Relaxed crystal structures

Ba3Y2Mn4O11 (I4/mmm), relaxed in r2SCAN:
{"group": "I4/mmm", "cell": {"a": 3.927, "c": 35.39}, "sites": [["Ba", "2b", 0.5, 0.5, 0], ["Ba", "4e", 0.5, 0.5, 0.2099], ["Y", "4e", 0.5, 0.5, 0.1061], ["Mn", "4e", 0, 0, 0.0571], ["Mn", "4e", 0, 0, 0.1562], ["O", "2a", 0, 0, 0], ["O", "8g", 0, 0.5, 0.0663], ["O", "8g", 0, 0.5, 0.1459], ["O", "4e", 0, 0, 0.2142]]}
